Relaxed crystal structures

Hf2ZrZnN (Cmcm), relaxed in r2SCAN+rVV10:
{"group": "Cmcm", "cell": {"a": 3.319, "b": 11.184, "c": 8.832}, "sites": [["Hf", "8f", 0, 0.3714, 0.0465], ["Zr", "4c", 0, 0.0492, 0.25], ["Zn", "4c", 0, 0.7491, 0.25], ["N", "4a", 0, 0, 0]]}

Zr2Zn (I4/mmm), relaxed in r2SCAN+rVV10:
{"group": "I4/mmm", "cell": {"a": 3.279, "c": 11.266}, "sites": [["Zn", "2a", 0, 0, 0], ["Zr", "4e", 0, 0, 0.3441]]}

HfZn2 (Fd-3m), relaxed in r2SCAN+rVV10:
{"group": "Fd-3m", "origin": 2, "cell": {"a": 7.257}, "sites": [["Hf", "8a", 0.125, 0.125, 0.125], ["Zn", "16d", 0.5, 0.5, 0.5]]}

HfZn3 (Pm-3m), relaxed in r2SCAN+rVV10:
{"group": "Pm-3m", "cell": {"a": 3.981}, "sites": [["Hf", "1a", 0, 0, 0], ["Zn", "3c", 0, 0.5, 0.5]]}

ZnZr2N3 (R3m), relaxed in r2SCAN+rVV10:
{"group": "R3m", "cell": {"a": 3.245, "c": 24.001}, "sites": [["Zr", "3a", 0, 0, 0.0543], ["Zr", "3a", 0, 0, 0.8338], ["Zn", "3a", 0, 0, 0.2893], ["N", "3a", 0, 0, 0.2101], ["N", "3a", 0, 0, 0.6663], ["N", "3a", 0, 0, 0.442]]}

ZnHfN2 (P63mc), relaxed in r2SCAN+rVV10:
{"group": "P6_3mc", "cell": {"a": 3.243, "c": 10.513}, "sites": [["Hf", "2b", "1/3", "2/3", 0], ["N", "2a", 0, 0, 0.0925], ["Zn", "2a", 0, 0, 0.2756], ["N", "2b", "1/3", "2/3", 0.3722]]}

Zr8Zn (P-62m), relaxed in r2SCAN+rVV10:
{"group": "P-62m", "cell": {"a": 8.558, "c": 3.131}, "sites": [["Zn", "1a", 0, 0, 0], ["Zr", "2c", "1/3", "2/3", 0], ["Zr", "3f", 0.3455, 0, 0], ["Zr", "3g", 0.6942, 0, 0.5]]}

ZnHfN2 (R-3m), relaxed in r2SCAN+rVV10:
{"group": "R-3m", "cell": {"a": 3.315, "c": 17.253}, "sites": [["Zn", "3a", 0, 0, 0], ["Hf", "3b", 0, 0, 0.5], ["N", "6c", 0, 0, 0.1043]]}

ZnHfN2 (P3m1), relaxed in PBE:
{"group": "P3m1", "cell": {"a": 3.268, "c": 5.322}, "sites": [["Hf", "1a", 0, 0, 0], ["N", "1b", "1/3", "2/3", 0.185], ["Zn", "1b", "1/3", "2/3", 0.5506], ["N", "1c", "2/3", "1/3", 0.7468]]}
